Relaxed surfaces of GaTe (C2/m)

Miller indices refer to the conventional cell with roughly a = 17.9 Å, b = 4.1 Å, c = 10.7 Å, beta = 105.5°. A slab's termination, or an adsorbate's site, needn't be the most stable one. Unless it was free, the lattice is the bulk crystal's, which may come from another functional.

A (20-1) slab (12 Ga and 12 Te atoms), relaxed in r2SCAN:
24
Lattice="4.102 0 0 2.051 11.8639 0 0 0 27.5594" pbc="T T F"
Te 4.102 5.427 7.176
Te 2.051 1.754 7.908
Te 2.051 9.087 8.005
Ga 2.051 4.347 8.507
Ga 4.102 7.547 8.775
Ga 4.102 1.159 9.533
Ga 2.051 10.675 10.18
Ga 2.051 4.294 10.931
Ga 4.102 7.483 11.2
Te 4.102 2.758 11.704
Te 4.102 10.074 11.807
Te 2.051 6.407 12.529
Te 2.051 0.96 15.03
Te 2.051 9.157 15.752
Te 4.102 4.609 15.856
Ga 2.051 11.747 16.36
Ga 2.051 3.073 16.628
Ga 4.102 8.556 17.379
Ga 4.102 6.208 18.026
Ga 2.051 11.684 18.785
Ga 2.051 3.02 19.053
Te 4.102 10.144 19.554
Te 2.051 5.613 19.652
Te 4.102 1.94 20.384
